Relaxed surfaces of Ti3GeSi2 (Cmcm)

Miller indices refer to the conventional cell with roughly a = 3.6 Å, b = 9.4 Å, c = 10.9 Å. A slab's termination, or an adsorbate's site, needn't be the most stable one. Unless it was free, the lattice is the bulk crystal's, which may come from another functional.

A (113) slab (8 Ge, 16 Si and 24 Ti atoms), relaxed in RPBE:
48
Lattice="5.0959 0 0 -1.3035 14.9166 0 0 0 22.9641" pbc="T T F"
Ge 2.736 9.221 7.175
Si 1.451 4.275 7.272
Si -1.08 14.198 7.252
Ti 1.266 1.752 7.71
Ti 2.593 6.671 7.687
Ti 3.838 11.686 7.699
Ge 3.756 1.123 7.788
Si -0.031 6.073 7.903
Si 1.227 11.044 7.956
Ti 3.892 3.753 8.124
Ti 0.066 8.689 8.133
Ti 1.337 13.641 8.058
Si 0.053 2.034 9.896
Ti 1.286 4.352 9.937
Ge 1.385 6.988 9.911
Si 2.6 11.968 9.868
Ti 3.736 14.353 9.928
Ti 2.549 9.39 9.955
Ti -0.036 11.344 10.407
Ti 2.535 1.474 10.464
Ti 3.859 6.385 10.477
Ge 1.058 13.762 10.639
Si 3.693 3.79 10.673
Si -0.153 8.772 10.694
Ge 0.207 4.722 12.325
Si 1.417 9.712 12.27
Si 2.667 14.694 12.291
Ti 0.033 2.094 12.5
Ti 2.501 12.099 12.487
Ti 1.3 7.14 12.558
Ti 2.624 4.131 13.036
Ti 3.811 9.095 13.009
Ti -0.022 14.132 13.027
Si 2.514 1.533 13.068
Si 3.76 6.516 13.096
Ge -0.121 11.496 13.053
Ti 1.198 9.796 14.831
Ti 2.468 14.731 14.84
Ti -0.073 4.843 14.906
Si 0.037 7.44 15.008
Si 1.295 12.412 15.061
Ge 3.908 2.445 15.176
Ti 1.302 1.816 15.254
Ti 2.522 6.799 15.265
Ti 3.767 11.813 15.277
Si 2.344 4.286 15.712
Si -0.187 14.209 15.692
Ge 3.624 9.263 15.789

A (113) slab with H added as an adsorbate (16 Ge, 1 H, 32 Si and 48 Ti atoms), relaxed in RPBE with the first 48 atoms held:
97
Lattice="10.1918 0 0 -1.3035 14.9166 0 0 0 22.9641" pbc="T T F"
Ge 2.736 9.221 5.925
Ge 7.832 9.221 5.925
Si 1.451 4.275 6.022
Si 6.547 4.275 6.022
Si -1.08 14.198 6.002
Si 4.016 14.198 6.002
Ti 2.593 6.671 6.437
Ti 7.689 6.671 6.437
Ti 3.838 11.686 6.449
Ti 8.934 11.686 6.449
Ge 3.756 1.123 6.538
Ge 8.852 1.123 6.538
Ti 1.266 1.752 6.46
Ti 6.362 1.752 6.46
Si -0.031 6.073 6.653
Si 5.065 6.073 6.653
Si 1.227 11.044 6.706
Si 6.323 11.044 6.706
Ti 1.337 13.641 6.808
Ti 6.433 13.641 6.808
Ti 3.892 3.753 6.874
Ti 8.988 3.753 6.874
Ti 0.066 8.689 6.883
Ti 5.162 8.689 6.883
Si 0.053 2.034 8.646
Si 5.149 2.034 8.646
Si 2.6 11.968 8.618
Si 7.696 11.968 8.618
Ti 1.286 4.352 8.687
Ti 6.382 4.352 8.687
Ge 1.385 6.988 8.661
Ge 6.481 6.988 8.661
Ti 2.549 9.39 8.705
Ti 7.645 9.39 8.705
Ti 3.736 14.353 8.678
Ti 8.832 14.353 8.678
Ti 2.535 1.474 9.214
Ti 7.631 1.474 9.214
Ti 3.859 6.385 9.227
Ti 8.955 6.385 9.227
Ti -0.036 11.344 9.157
Ti 5.06 11.344 9.157
Si 3.693 3.79 9.423
Si 8.789 3.79 9.423
Si -0.153 8.772 9.444
Si 4.943 8.772 9.444
Ge 1.058 13.762 9.389
Ge 6.154 13.762 9.389
Si 1.417 9.712 11.019
Si 6.514 9.713 11.018
Si 2.666 14.697 11.042
Si 7.761 14.693 11.043
Ge 0.206 4.724 11.077
Ge 5.3 4.726 11.08
Ti 2.5 12.1 11.238
Ti 7.596 12.099 11.238
Ti 0.024 2.093 11.251
Ti 5.123 2.1 11.255
Ti 1.297 7.143 11.311
Ti 6.394 7.141 11.301
Si 2.504 1.534 11.818
Si 7.602 1.533 11.817
Ti 2.624 4.132 11.784
Ti 7.722 4.131 11.78
Si 3.751 6.518 11.842
Si 8.852 6.52 11.84
Ti 3.81 9.095 11.756
Ti 8.908 9.095 11.758
Ge -0.122 11.494 11.801
Ge 4.973 11.495 11.802
Ti -0.022 14.129 11.778
Ti 5.073 14.13 11.776
Ti 1.199 9.796 13.579
Ti 6.297 9.803 13.579
Ti 2.458 14.725 13.591
Ti 7.557 14.731 13.591
Ti -0.111 4.868 13.661
Ti 5.015 4.866 13.665
Si 5.145 7.463 13.729
Si 0.041 7.446 13.752
Si 1.294 12.403 13.807
Si 6.387 12.413 13.812
Ge 3.911 2.432 13.923
Ge 8.998 2.446 13.921
Ti 1.289 1.769 14.009
Ti 6.397 1.81 14.005
Ti 2.538 6.755 14.021
Ti 7.619 6.794 14.012
Ti 3.766 11.805 14.027
Ti 8.858 11.807 14.024
Si 2.224 4.206 14.398
Si -0.196 14.188 14.447
Si 4.901 14.205 14.443
Si 7.423 4.284 14.461
Ge 3.622 9.252 14.539
Ge 8.722 9.259 14.54
H 3.504 5.304 14.937

A (113) slab with H added as an adsorbate (16 Ge, 1 H, 32 Si and 48 Ti atoms), relaxed in RPBE with the first 48 atoms held:
97
Lattice="10.1918 0 0 -1.3035 14.9166 0 0 0 22.9641" pbc="T T F"
Ge 2.736 9.221 5.925
Ge 7.832 9.221 5.925
Si 1.451 4.275 6.022
Si 6.547 4.275 6.022
Si -1.08 14.198 6.002
Si 4.016 14.198 6.002
Ti 2.593 6.671 6.437
Ti 7.689 6.671 6.437
Ti 3.838 11.686 6.449
Ti 8.934 11.686 6.449
Ge 3.756 1.123 6.538
Ge 8.852 1.123 6.538
Ti 1.266 1.752 6.46
Ti 6.362 1.752 6.46
Si -0.031 6.073 6.653
Si 5.065 6.073 6.653
Si 1.227 11.044 6.706
Si 6.323 11.044 6.706
Ti 1.337 13.641 6.808
Ti 6.433 13.641 6.808
Ti 3.892 3.753 6.874
Ti 8.988 3.753 6.874
Ti 0.066 8.689 6.883
Ti 5.162 8.689 6.883
Si 0.053 2.034 8.646
Si 5.149 2.034 8.646
Si 2.6 11.968 8.618
Si 7.696 11.968 8.618
Ti 1.286 4.352 8.687
Ti 6.382 4.352 8.687
Ge 1.385 6.988 8.661
Ge 6.481 6.988 8.661
Ti 2.549 9.39 8.705
Ti 7.645 9.39 8.705
Ti 3.736 14.353 8.678
Ti 8.832 14.353 8.678
Ti 2.535 1.474 9.214
Ti 7.631 1.474 9.214
Ti 3.859 6.385 9.227
Ti 8.955 6.385 9.227
Ti -0.036 11.344 9.157
Ti 5.06 11.344 9.157
Si 3.693 3.79 9.423
Si 8.789 3.79 9.423
Si -0.153 8.772 9.444
Si 4.943 8.772 9.444
Ge 1.058 13.762 9.389
Ge 6.154 13.762 9.389
Si 1.416 9.715 11.018
Si 6.506 9.714 11.022
Si 2.668 14.703 11.047
Si 7.764 14.696 11.038
Ge 0.209 4.723 11.074
Ge 5.304 4.725 11.075
Ti 7.58 12.103 11.234
Ti 0.034 2.096 11.252
Ti 5.133 2.099 11.252
Ti 1.301 7.143 11.306
Ti 6.397 7.143 11.308
Ti 2.486 12.116 11.257
Si 2.511 1.534 11.815
Si 7.613 1.534 11.817
Ti 2.625 4.13 11.787
Ti 7.721 4.131 11.785
Si 3.76 6.516 11.847
Si 8.856 6.512 11.846
Ti 3.811 9.093 11.758
Ti 8.902 9.087 11.76
Ge -0.151 11.489 11.779
Ge 4.961 11.5 11.809
Ti -0.02 14.129 11.784
Ti 5.076 14.132 11.772
Ti 1.2 9.799 13.575
Ti 6.302 9.794 13.582
Ti 2.491 14.723 13.614
Ti 7.58 14.734 13.585
Ti -0.068 4.846 13.656
Ti 5.026 4.85 13.657
Si 1.23 12.384 13.74
Si 0.036 7.443 13.756
Si 5.133 7.447 13.76
Si 6.389 12.409 13.807
Ge 3.907 2.449 13.916
Ge 9.008 2.448 13.923
Ti 1.306 1.818 14.001
Ti 6.399 1.837 14
Ti 2.523 6.806 14.014
Ti 7.617 6.804 14.013
Ti 8.856 11.815 14.024
Ti 3.752 11.86 14.038
Si 4.983 14.243 14.427
Si 2.345 4.293 14.463
Si 7.447 4.292 14.463
Ge 3.635 9.287 14.532
Ge 8.724 9.265 14.543
Si -0.198 14.208 14.453
H 2.575 13.172 14.74

A (113) slab with N added as an adsorbate (16 Ge, 1 N, 32 Si and 48 Ti atoms), relaxed in RPBE with the first 48 atoms held:
97
Lattice="10.1918 0 0 -1.3035 14.9166 0 0 0 22.9641" pbc="T T F"
Ge 2.736 9.221 5.925
Ge 7.832 9.221 5.925
Si 1.451 4.275 6.022
Si 6.547 4.275 6.022
Si -1.08 14.198 6.002
Si 4.016 14.198 6.002
Ti 2.593 6.671 6.437
Ti 7.689 6.671 6.437
Ti 3.838 11.686 6.449
Ti 8.934 11.686 6.449
Ge 3.756 1.123 6.538
Ge 8.852 1.123 6.538
Ti 1.266 1.752 6.46
Ti 6.362 1.752 6.46
Si -0.031 6.073 6.653
Si 5.065 6.073 6.653
Si 1.227 11.044 6.706
Si 6.323 11.044 6.706
Ti 1.337 13.641 6.808
Ti 6.433 13.641 6.808
Ti 3.892 3.753 6.874
Ti 8.988 3.753 6.874
Ti 0.066 8.689 6.883
Ti 5.162 8.689 6.883
Si 0.053 2.034 8.646
Si 5.149 2.034 8.646
Si 2.6 11.968 8.618
Si 7.696 11.968 8.618
Ti 1.286 4.352 8.687
Ti 6.382 4.352 8.687
Ge 1.385 6.988 8.661
Ge 6.481 6.988 8.661
Ti 2.549 9.39 8.705
Ti 7.645 9.39 8.705
Ti 3.736 14.353 8.678
Ti 8.832 14.353 8.678
Ti 2.535 1.474 9.214
Ti 7.631 1.474 9.214
Ti 3.859 6.385 9.227
Ti 8.955 6.385 9.227
Ti -0.036 11.344 9.157
Ti 5.06 11.344 9.157
Si 3.693 3.79 9.423
Si 8.789 3.79 9.423
Si -0.153 8.772 9.444
Si 4.943 8.772 9.444
Ge 1.058 13.762 9.389
Ge 6.154 13.762 9.389
Si 1.417 9.709 11.019
Si 6.518 9.717 11.011
Si 2.665 14.687 11.039
Si 7.756 14.696 11.044
Ge 0.199 4.723 11.074
Ge 5.279 4.727 11.128
Ti 5.118 2.095 11.248
Ti 2.503 12.089 11.234
Ti 7.599 12.101 11.237
Ti 0.024 2.091 11.255
Ti 1.282 7.144 11.294
Ti 6.404 7.14 11.277
Ti 3.815 9.104 11.746
Si 2.505 1.526 11.819
Si 7.596 1.535 11.819
Ti 2.606 4.117 11.764
Ti 7.721 4.14 11.794
Si 8.848 6.523 11.841
Ti 8.91 9.096 11.757
Ge -0.119 11.491 11.802
Ge 4.98 11.497 11.8
Ti -0.028 14.126 11.779
Ti 5.071 14.128 11.776
Si 3.737 6.517 11.875
Ti -0.133 4.846 13.647
Ti 1.209 9.792 13.582
Ti 6.315 9.829 13.569
Ti 2.464 14.69 13.581
Ti 7.558 14.733 13.591
Si 5.185 7.524 13.651
Ti 4.898 4.897 13.836
Si 0.034 7.438 13.759
Si 1.293 12.391 13.809
Si 6.39 12.422 13.812
Ge 3.89 2.376 13.852
Ge 8.983 2.446 13.928
Ti 1.278 1.771 14.025
Ti 6.383 1.811 14.01
Ti 7.621 6.795 14.019
Ti 3.773 11.816 14.023
Ti 8.857 11.801 14.024
Ti 2.58 6.744 14.129
Si -0.187 14.184 14.448
Si 4.901 14.209 14.446
Si 2.228 4.163 14.491
Si 7.402 4.284 14.488
Ge 3.639 9.269 14.541
Ge 8.726 9.253 14.546
N 3.444 5.328 15.107

A (113) slab with N added as an adsorbate (16 Ge, 1 N, 32 Si and 48 Ti atoms), relaxed in RPBE with the first 48 atoms held:
97
Lattice="10.1918 0 0 -1.3035 14.9166 0 0 0 22.9641" pbc="T T F"
Ge 2.736 9.221 5.925
Ge 7.832 9.221 5.925
Si 1.451 4.275 6.022
Si 6.547 4.275 6.022
Si -1.08 14.198 6.002
Si 4.016 14.198 6.002
Ti 2.593 6.671 6.437
Ti 7.689 6.671 6.437
Ti 3.838 11.686 6.449
Ti 8.934 11.686 6.449
Ge 3.756 1.123 6.538
Ge 8.852 1.123 6.538
Ti 1.266 1.752 6.46
Ti 6.362 1.752 6.46
Si -0.031 6.073 6.653
Si 5.065 6.073 6.653
Si 1.227 11.044 6.706
Si 6.323 11.044 6.706
Ti 1.337 13.641 6.808
Ti 6.433 13.641 6.808
Ti 3.892 3.753 6.874
Ti 8.988 3.753 6.874
Ti 0.066 8.689 6.883
Ti 5.162 8.689 6.883
Si 0.053 2.034 8.646
Si 5.149 2.034 8.646
Si 2.6 11.968 8.618
Si 7.696 11.968 8.618
Ti 1.286 4.352 8.687
Ti 6.382 4.352 8.687
Ge 1.385 6.988 8.661
Ge 6.481 6.988 8.661
Ti 2.549 9.39 8.705
Ti 7.645 9.39 8.705
Ti 3.736 14.353 8.678
Ti 8.832 14.353 8.678
Ti 2.535 1.474 9.214
Ti 7.631 1.474 9.214
Ti 3.859 6.385 9.227
Ti 8.955 6.385 9.227
Ti -0.036 11.344 9.157
Ti 5.06 11.344 9.157
Si 3.693 3.79 9.423
Si 8.789 3.79 9.423
Si -0.153 8.772 9.444
Si 4.943 8.772 9.444
Ge 1.058 13.762 9.389
Ge 6.154 13.762 9.389
Si 6.506 9.71 11.02
Si 2.678 14.7 11.03
Si 7.77 14.684 11.043
Ge 0.206 4.716 11.073
Ge 5.298 4.725 11.078
Si 1.393 9.716 11.063
Ti 0.037 2.085 11.247
Ti 2.505 12.098 11.212
Ti 7.583 12.095 11.222
Ti 5.133 2.097 11.251
Ti 1.283 7.142 11.306
Ti 6.385 7.136 11.312
Ti 8.887 9.074 11.743
Si 2.52 1.535 11.815
Si 7.616 1.522 11.817
Ti 2.621 4.127 11.788
Ti 7.715 4.117 11.789
Si 3.743 6.518 11.845
Si 8.842 6.502 11.843
Ti 3.816 9.1 11.76
Ge -0.147 11.491 11.829
Ge 4.964 11.505 11.793
Ti -0.011 14.137 11.768
Ti 5.084 14.13 11.779
Ti -0.081 4.801 13.649
Ti 6.219 9.807 13.567
Ti 7.581 14.718 13.591
Ti 2.496 14.773 13.574
Ti 5.019 4.848 13.657
Si 0.018 7.374 13.721
Si 1.373 12.503 13.689
Si 5.111 7.441 13.763
Ti 1.073 9.851 13.774
Si 6.401 12.41 13.814
Ge 9.008 2.414 13.92
Ge 3.914 2.459 13.931
Ti 1.316 1.817 14.003
Ti 6.397 1.794 14
Ti 7.59 6.72 14.024
Ti 2.511 6.787 14.022
Ti 3.787 11.804 14.031
Ti 8.95 11.733 14.147
Si -0.157 14.208 14.442
Si 4.919 14.195 14.45
Si 7.434 4.241 14.471
Si 2.336 4.282 14.468
Ge 8.542 9.095 14.593
Ge 3.587 9.255 14.565
N -0.273 10.386 15.089
